Relaxed structures from a DFT study of an ordered monolayer of the thiol C12H10S (R-SH → RS* + ½ H2, R = biphenyl-4-yl) on bare Cu(100)

They can include metastable forms, forms that only their symmetry keeps from distorting, and reference structures, such as a clean host or a free molecule. Many lattices were held, and may come from another functional. Learned potentials proposed many of the starting structures, and made any amorphous part.

A slab (24 C, 24 Cu, 18 H and 2 S atoms), relaxed in rev-vdW-DF2 with the first 12 atoms held:
68
Lattice="5.035 0 0 0 7.5525 0 0 0 36" pbc="T T F"
Cu 1.259 1.259 1
Cu 3.776 1.259 1
Cu 1.259 3.776 1
Cu 3.776 3.776 1
Cu 1.259 6.294 1
Cu 3.776 6.294 1
Cu 0 0 2.78
Cu 2.518 0 2.78
Cu 0 2.518 2.78
Cu 2.518 2.518 2.78
Cu 0 5.035 2.78
Cu 2.518 5.035 2.78
Cu 3.78 1.283 4.602
Cu 1.26 3.745 4.605
Cu 3.776 3.757 4.64
Cu 1.256 6.307 4.61
Cu 3.774 6.289 4.615
Cu 1.26 1.278 4.65
Cu 2.55 5.071 6.412
Cu 4.993 5.08 6.403
Cu 0.039 7.515 6.43
Cu 2.481 7.506 6.418
Cu 0.009 2.528 6.548
Cu 2.531 2.51 6.548
S 3.777 1.048 7.952
S 1.253 4.046 7.951
H 3.05 5.634 9.628
C 3.746 0.948 9.733
C 1.217 4.48 9.682
H 1.876 2.018 9.866
H 0.562 7.386 9.911
H 4.394 3.431 10.029
C 2.252 5.228 10.256
C 4.792 0.347 10.443
C 2.699 1.568 10.422
C 0.176 3.997 10.48
C 2.271 5.425 11.637
C 4.815 0.439 11.835
C 2.727 1.636 11.812
C 0.196 4.22 11.853
H 3.087 6.002 12.078
H 1.919 2.156 12.33
H 0.613 7.542 12.379
C 3.795 1.095 12.543
H 4.419 3.825 12.465
C 1.258 4.907 12.46
C 1.291 5.072 13.936
C 3.838 1.246 14.021
H 0.658 2.359 14.035
H 4.463 6.164 14.027
H 3.14 3.978 14.217
H 1.994 0.169 14.375
C 4.887 1.941 14.64
C 0.258 5.749 14.601
C 2.338 4.538 14.703
C 2.814 0.73 14.828
C 4.905 2.131 16.021
C 0.284 5.916 15.985
C 2.353 4.685 16.09
C 2.84 0.904 16.213
H 0.687 2.698 16.47
H 4.514 6.47 16.47
H 3.173 4.249 16.662
C 1.331 5.382 16.735
H 2.035 0.484 16.817
C 3.882 1.61 16.814
H 1.351 5.506 17.822
H 3.895 1.756 17.898

A slab (24 C, 24 Cu, 18 H and 2 S atoms), relaxed in rev-vdW-DF2 with the first 12 atoms held:
68
Lattice="-5.035 5.035 0 -2.5175 -5.035 0 0 0 36" pbc="T T F"
Cu -3.776 -1.259 1
Cu -1.259 -1.259 1
Cu -6.294 1.259 1
Cu -3.776 1.259 1
Cu -1.259 1.259 1
Cu -3.776 3.776 1
Cu -2.518 -2.517 2.78
Cu -5.035 0 2.78
Cu -2.518 0 2.78
Cu 0 0 2.78
Cu -5.035 2.518 2.78
Cu -2.518 2.518 2.78
Cu -3.773 -1.255 4.627
Cu -1.26 -1.259 4.644
Cu -6.291 1.262 4.628
Cu -3.778 1.259 4.644
Cu -1.26 1.255 4.595
Cu -3.777 3.773 4.596
Cu -2.493 -2.493 6.445
Cu -5.011 0.024 6.445
Cu -5.029 -2.515 6.457
Cu -7.547 0.002 6.458
Cu -2.551 -0.032 6.464
Cu -5.068 2.485 6.464
S -3.759 -3.757 7.924
S -6.277 -1.239 7.925
H -2.08 -2 9.482
H -4.598 0.518 9.483
C -3.596 -3.521 9.677
C -6.114 -1.003 9.677
C -2.686 -2.587 10.181
C -5.203 -0.07 10.181
H -2.552 0.019 10.175
H -5.07 2.537 10.175
C -1.853 0.76 10.561
C -4.371 3.278 10.561
C -2.566 -2.409 11.555
C -5.084 0.109 11.556
H -1.861 -1.665 11.927
H -4.379 0.853 11.928
C -1.718 0.948 11.931
C -4.237 3.466 11.931
C -3.343 -3.147 12.465
C -5.861 -0.629 12.465
H -2.298 0.322 12.61
H -4.817 2.841 12.61
C -3.214 -2.967 13.925
C -5.732 -0.449 13.925
H -3.62 -0.057 13.855
H -6.137 2.462 13.855
H -2.779 1.709 14.379
H -5.298 4.23 14.38
C -1.98 -2.631 14.496
C -4.498 -0.115 14.496
C -4.305 -3.143 14.792
C -6.823 -0.624 14.792
C -1.831 -2.485 15.871
C -4.348 0.031 15.871
C -4.158 -2.996 16.17
C -6.675 -0.477 16.171
H -3.358 0.218 16.282
H -5.877 2.739 16.282
C -2.92 -2.667 16.718
C -5.437 -0.15 16.719
H -2.514 1.955 16.818
H -5.031 4.476 16.82
H -2.806 -2.555 17.8
H -5.322 -0.04 17.801

A slab (24 C, 28 Cu, 18 H and 2 S atoms), relaxed in rev-vdW-DF2 with the first 14 atoms held:
72
Lattice="-7.5525 2.5175 0 -2.5175 -5.035 0 0 0 36" pbc="T T F"
Cu -3.776 -3.776 1
Cu -8.811 -1.259 1
Cu -6.294 -1.259 1
Cu -3.776 -1.259 1
Cu -1.259 -1.259 1
Cu -6.294 1.259 1
Cu -3.776 1.259 1
Cu -7.553 -2.517 2.78
Cu -5.035 -2.518 2.78
Cu -2.518 -2.518 2.78
Cu -7.553 0 2.78
Cu -5.035 0 2.78
Cu -2.518 0 2.78
Cu 0 0 2.78
Cu -3.759 -3.792 4.603
Cu -6.298 -1.268 4.632
Cu -3.764 -1.246 4.647
Cu -6.301 1.274 4.604
Cu -3.784 1.255 4.627
Cu -8.826 -1.258 4.683
Cu -1.256 -1.262 4.663
Cu -5.083 -2.476 6.418
Cu -7.537 -2.507 6.452
Cu -2.5 -2.472 6.491
Cu -7.562 -0.04 6.458
Cu -4.993 -0.045 6.457
Cu -2.533 -0.005 6.464
Cu -7.544 2.493 6.574
S -3.922 -3.664 7.964
S -6.275 1.076 8.023
H -8.393 -0.656 9.084
C -4.483 -3.561 9.653
H -4.556 -1.393 9.721
C -6.822 0.714 9.685
H -2.026 -0.673 9.878
C -7.915 -0.13 9.92
C -4.725 -2.325 10.269
C -2.204 0.291 10.359
H -7.836 -3.058 10.598
C -6.197 1.347 10.766
C -8.422 -0.268 11.21
H -1.745 -3.425 11.342
C -5.2 -2.289 11.579
C -2.676 0.343 11.665
H -5.395 -1.307 12.016
C -6.712 1.198 12.052
H -2.855 -0.605 12.173
C -5.45 -3.468 12.315
C -7.859 0.417 12.307
H -6.202 1.723 12.863
H -2.547 -3.507 13.119
C -5.986 -3.437 13.699
C -8.464 0.346 13.662
H -6.107 -1.27 13.847
C -2.067 -2.939 13.919
H -3.491 -0.564 13.977
C -6.282 -2.223 14.349
C -3.714 0.409 14.417
H -7.022 1.677 14.608
C -7.914 1.064 14.743
C -2.638 -2.99 15.192
H -3.539 -3.59 15.35
C -6.803 -2.197 15.642
C -4.235 0.434 15.709
C -0.932 -1.505 16.014
H -7.031 -1.235 16.105
C -2.07 -2.278 16.25
H -4.415 -0.511 16.227
C -7.044 -3.386 16.332
H -0.477 -0.93 16.825
H -2.516 -2.316 17.247
H -7.456 -3.365 17.344

A slab (24 C, 28 Cu, 18 H and 2 S atoms), relaxed in rev-vdW-DF2 with the first 14 atoms held:
72
Lattice="-7.5525 2.5175 0 -2.5175 -5.035 0 0 0 36" pbc="T T F"
Cu -3.776 -3.776 1
Cu -8.811 -1.259 1
Cu -6.294 -1.259 1
Cu -3.776 -1.259 1
Cu -1.259 -1.259 1
Cu -6.294 1.259 1
Cu -3.776 1.259 1
Cu -7.553 -2.517 2.78
Cu -5.035 -2.518 2.78
Cu -2.518 -2.518 2.78
Cu -7.553 0 2.78
Cu -5.035 0 2.78
Cu -2.518 0 2.78
Cu 0 0 2.78
Cu -3.759 -3.788 4.61
Cu -6.295 -1.271 4.626
Cu -6.303 1.275 4.599
Cu -3.782 1.253 4.625
Cu -8.829 -1.254 4.679
Cu -1.258 -1.257 4.663
Cu -3.763 -1.248 4.657
Cu -7.533 -2.499 6.438
Cu -5.084 -2.482 6.436
Cu -7.57 -0.037 6.446
Cu -2.502 -2.471 6.5
Cu -4.994 -0.052 6.451
Cu -2.527 0.002 6.471
Cu -7.547 2.502 6.579
S -3.928 -3.676 8.005
S -6.25 1.086 7.975
H -3.624 -0.024 9.242
H -6.55 -1.526 9.329
C -6.732 0.616 9.627
C -4.483 -3.745 9.701
C -6.809 -0.723 10.028
C -3.079 0.507 10.03
H -9.5 -2.361 10.224
H -2.934 -2.434 10.47
C -7.06 1.63 10.531
C -3.8 -3.058 10.714
C -7.23 -1.031 11.322
C -3.478 0.388 11.357
H -7.276 -2.085 11.599
H -4.345 -0.243 11.564
C -7.493 1.309 11.811
C -4.208 -3.19 12.041
C -7.6 -0.028 12.244
C -5.304 -4.004 12.404
H -0.199 -0.384 12.477
H -3.638 -2.65 12.802
H -7.865 -2.508 13.428
H -4.951 -0.372 13.385
C -8.08 -0.351 13.611
C -3.185 0.83 13.821
C -8.157 -1.679 14.074
H -0.891 -0.806 14.206
C -4.321 0.064 14.163
C -8.474 0.664 14.506
H -4.059 -3.063 14.683
C -4.955 -3.655 14.881
C -8.595 -1.974 15.364
C -4.688 -0.144 15.491
H -5.58 -0.738 15.711
H -6.125 2.019 15.684
C -1.353 -2.146 15.799
C -5.326 -3.856 16.209
C -8.968 -0.952 16.238
H -1.649 -1.327 16.458
C -3.934 0.415 16.526
H -4.722 -3.409 17.004
H -9.307 -1.187 17.251
H -4.224 0.262 17.569

A slab (24 C, 28 Cu, 18 H and 2 S atoms), relaxed in rev-vdW-DF2 with the first 14 atoms held:
72
Lattice="-7.5525 2.5175 0 -2.5175 -5.035 0 0 0 36" pbc="T T F"
Cu -3.776 -3.776 1
Cu -8.811 -1.259 1
Cu -6.294 -1.259 1
Cu -3.776 -1.259 1
Cu -1.259 -1.259 1
Cu -6.294 1.259 1
Cu -3.776 1.259 1
Cu -7.553 -2.517 2.78
Cu -5.035 -2.518 2.78
Cu -2.518 -2.518 2.78
Cu -7.553 0 2.78
Cu -5.035 0 2.78
Cu -2.518 0 2.78
Cu 0 0 2.78
Cu -3.766 -3.761 4.644
Cu -3.781 -1.262 4.634
Cu -1.244 -1.278 4.605
Cu -6.299 -1.244 4.599
Cu -3.783 1.247 4.641
Cu -8.814 -1.258 4.671
Cu -6.302 1.266 4.676
Cu -2.556 0.037 6.427
Cu -2.507 -4.996 6.494
Cu -4.999 -2.565 6.451
Cu -7.569 -2.546 6.466
Cu -2.541 -2.525 6.481
Cu -7.54 -0.006 6.543
Cu -5.009 0.022 6.467
S -6.268 -1.372 7.981
S -1.366 -1.121 7.98
H -8.401 -2.927 9.209
H -4.095 -3.562 9.295
C -6.757 -1.596 9.681
C -1.642 -0.659 9.686
C -7.85 -2.411 10.005
C -4.227 -4.343 10.053
H -1.732 -2.711 10.37
H -5.21 -0.293 10.459
C -1.813 -1.659 10.65
C -6.068 -0.928 10.7
C -8.247 -2.549 11.332
C -4.485 -4.003 11.379
H -6.601 1.86 11.535
H -4.563 -2.948 11.653
C -2.084 -1.302 11.97
C -6.476 -1.077 12.023
C -7.571 -1.892 12.382
C -2.182 0.046 12.357
H -2.189 -2.09 12.721
H -5.915 -0.535 12.786
H -7.076 1.565 13.401
C -8.002 -2.039 13.795
C -2.498 0.412 13.755
H -3.43 -3.172 13.924
H -4.136 -0.985 13.939
C -6.544 2.141 14.161
C -4.27 -3.647 14.432
C -3.536 -0.229 14.45
H -6.555 -0.636 14.61
C -7.381 -1.312 14.83
C -6.97 2.035 15.483
H -7.818 1.389 15.72
C -4.53 -3.342 15.767
C -3.82 0.1 15.776
C -7.804 -1.422 16.153
H -3.901 -2.614 16.282
H -4.653 -0.388 16.288
C -5.568 -3.981 16.443
C -8.863 -2.266 16.491
H -7.297 -0.839 16.927
H -5.784 -3.732 17.485
H -9.206 -2.341 17.526

A slab (24 C, 32 Cu, 18 H and 2 S atoms), relaxed in rev-vdW-DF2 with the first 16 atoms held:
76
Lattice="-5.035 5.035 0 -5.035 -5.035 0 0 0 36" pbc="T T F"
Cu -3.776 -3.776 1
Cu -6.294 -1.259 1
Cu -3.776 -1.259 1
Cu -1.259 -1.259 1
Cu -6.294 1.259 1
Cu -3.776 1.259 1
Cu -1.259 1.259 1
Cu -3.776 3.776 1
Cu -5.035 -2.518 2.78
Cu -2.518 -2.518 2.78
Cu -7.553 0 2.78
Cu -5.035 0 2.78
Cu -2.518 0 2.78
Cu 0 0 2.78
Cu -5.035 2.518 2.78
Cu -2.518 2.518 2.78
Cu -6.293 -3.77 4.625
Cu -8.809 -1.258 4.627
Cu -6.298 -1.261 4.585
Cu -3.77 -1.259 4.625
Cu -6.293 1.261 4.627
Cu -6.296 3.772 4.585
Cu -3.779 -3.777 4.674
Cu -3.777 1.256 4.674
Cu -5.01 0.02 6.45
Cu -5.016 -5.008 6.45
Cu -5.012 -2.533 6.47
Cu -2.542 -2.543 6.468
Cu -7.579 0.023 6.469
Cu -2.534 0.021 6.469
Cu -5.01 2.493 6.47
Cu -2.541 2.491 6.467
S -6.254 -1.202 7.969
S -6.235 3.817 7.971
H -5.241 -3.876 9.263
H -3.875 -0.208 9.255
C -5.896 -0.854 9.688
C -5.886 4.17 9.69
C -5.4 -4.632 10.039
C -4.627 -0.369 10.034
H -7.86 -1.427 10.409
H -6.455 2.204 10.405
C -6.87 -1.045 10.677
C -6.072 3.193 10.676
C -5.098 -4.347 11.367
C -4.338 -0.071 11.362
H -4.69 -3.363 11.613
H -3.353 0.336 11.607
C -6.568 -0.744 12.005
C -5.768 3.491 12.003
C -5.299 -0.254 12.376
C -5.276 4.758 12.378
H -7.329 -0.916 12.77
H -5.936 2.726 12.766
H -5.405 -2.882 13.598
H -2.866 -0.391 13.587
C -9.996 0.038 13.789
C -4.978 0.055 13.787
C -5.064 -3.676 14.267
C -3.657 -0.053 14.261
H -4.443 3.037 14.349
H -7.011 0.576 14.355
C -5.978 0.459 14.693
C -4.556 4.07 14.69
C -4.775 -3.366 15.596
C -3.342 0.229 15.59
H -4.869 -2.333 15.94
H -2.308 0.131 15.93
C -9.304 -0.655 16.02
C -5.663 0.737 16.024
C -4.379 -4.375 16.479
C -4.347 0.623 16.478
H -6.456 1.058 16.703
H -3.948 3.584 16.696
H -4.156 -4.135 17.522
H -4.104 0.84 17.521

A slab (24 C, 32 Cu, 18 H and 2 S atoms), relaxed in rev-vdW-DF2 with the first 16 atoms held:
76
Lattice="5.035 0 0 0 10.07 0 0 0 36" pbc="T T F"
Cu 1.259 1.259 1
Cu 3.776 1.259 1
Cu 1.259 3.776 1
Cu 3.776 3.776 1
Cu 1.259 6.294 1
Cu 3.776 6.294 1
Cu 1.259 8.811 1
Cu 3.776 8.811 1
Cu 0 0 2.78
Cu 2.518 0 2.78
Cu 0 2.518 2.78
Cu 2.518 2.518 2.78
Cu 0 5.035 2.78
Cu 2.518 5.035 2.78
Cu 0 7.553 2.78
Cu 2.518 7.553 2.78
Cu 1.258 1.258 4.631
Cu 3.779 1.267 4.58
Cu 1.255 3.759 4.638
Cu 1.257 6.302 4.58
Cu 3.778 6.293 4.631
Cu 3.779 8.794 4.638
Cu 3.775 3.786 4.667
Cu 1.259 8.821 4.667
Cu 2.529 5.027 6.435
Cu 2.506 10.062 6.435
Cu 0.023 2.527 6.465
Cu 2.498 2.546 6.454
Cu 5.015 5.002 6.451
Cu 2.537 7.58 6.455
Cu 5.014 7.562 6.463
Cu 0.02 10.037 6.45
S 3.78 1.117 8.001
S 1.256 6.15 8.003
H 2.98 4.035 8.994
H 2.059 9.069 8.991
C 3.76 0.219 9.553
C 1.28 5.255 9.556
C 2.228 4.246 9.763
C 2.811 9.281 9.76
H 0.414 1.282 10.401
H 4.627 6.32 10.406
C 4.703 0.495 10.551
C 0.337 5.531 10.555
C 2.215 3.507 10.94
C 2.822 8.543 10.938
H 2.975 2.73 11.055
H 2.063 7.767 11.054
C 0.335 4.782 11.73
C 4.704 9.816 11.727
C 1.264 3.743 11.954
C 3.773 8.78 11.952
H 4.612 5.023 12.478
H 0.429 10.056 12.473
H 2.914 1.638 12.645
H 2.111 6.686 12.651
C 1.248 2.932 13.198
C 3.786 7.972 13.198
C 2.166 1.881 13.403
C 2.862 6.927 13.406
H 4.606 3.972 14.117
H 0.433 9.006 14.113
C 0.312 3.178 14.223
C 4.723 8.216 14.221
C 2.154 1.122 14.572
C 2.874 6.168 14.576
H 2.885 0.318 14.696
H 2.139 5.368 14.703
C 0.3 2.42 15.393
C 4.734 7.46 15.392
C 1.221 1.387 15.577
C 3.808 6.431 15.58
H 4.586 2.634 16.16
H 0.449 7.673 16.159
H 1.21 0.791 16.493
H 3.818 5.836 16.497

A slab (24 C, 32 Cu, 18 H and 2 S atoms), relaxed in rev-vdW-DF2 with the first 16 atoms held:
76
Lattice="2.5175 10.07 0 -5.035 0 0 0 0 36" pbc="T T F"
Cu -3.776 1.259 1
Cu -1.259 1.259 1
Cu -3.776 3.776 1
Cu -1.259 3.776 1
Cu -1.259 6.294 1
Cu 1.259 6.294 1
Cu -1.259 8.811 1
Cu 1.259 8.811 1
Cu -2.518 0 2.78
Cu 0 0 2.78
Cu -2.518 2.518 2.78
Cu 0 2.518 2.78
Cu -2.518 5.035 2.78
Cu 0 5.035 2.78
Cu -2.518 7.553 2.78
Cu 0 7.553 2.78
Cu -3.76 1.271 4.641
Cu -3.78 3.776 4.639
Cu -1.249 3.779 4.594
Cu -1.264 6.3 4.635
Cu -1.261 8.803 4.593
Cu 1.251 8.807 4.63
Cu -1.254 1.248 4.657
Cu 1.245 6.291 4.691
Cu -0.034 0.019 6.443
Cu 0.056 2.481 6.446
Cu -2.549 5.053 6.442
Cu -2.5 0.037 6.46
Cu -2.503 2.511 6.482
Cu 0.01 5.057 6.508
Cu -2.563 7.52 6.479
Cu 0.021 7.526 6.492
S -1.289 8.869 7.928
S -1.333 3.844 7.999
H -0.642 0.495 9.329
C -2.13 4.301 9.535
H -1.424 6.342 9.465
C -1.424 9.309 9.657
H -3.002 2.339 9.846
C -2.031 5.615 10.01
C -4.961 0.11 10.064
C -2.915 3.365 10.219
H 0.279 8.117 10.269
C -0.507 8.808 10.588
C -2.732 5.993 11.152
C -0.012 0.489 11.403
C -3.602 3.755 11.365
H -2.656 7.03 11.49
H -0.81 1.17 11.715
H -4.189 3.008 11.901
C -3.536 5.074 11.854
C -0.597 9.208 11.922
C -4.115 0.027 12.346
H 0.116 8.811 12.649
H -0.79 3.971 12.868
C 0.777 5.457 13.086
C -0.372 4.758 13.503
H -2.437 1.774 13.575
H -2.882 7.042 13.626
C -4.172 0.496 13.758
C 1.242 6.505 13.902
C -3.225 1.412 14.241
H 1.626 9.411 14.256
C -0.142 0.045 14.624
C -1.012 5.077 14.698
H -1.914 4.534 14.989
C 0.596 6.829 15.095
C -0.531 6.112 15.504
C -3.287 1.868 15.559
H 0.989 7.633 15.722
C -0.195 0.488 15.947
H -2.541 2.578 15.921
C -4.286 1.404 16.416
H -1.038 6.365 16.438
H -0.987 0.128 16.607
H -4.331 1.761 17.448
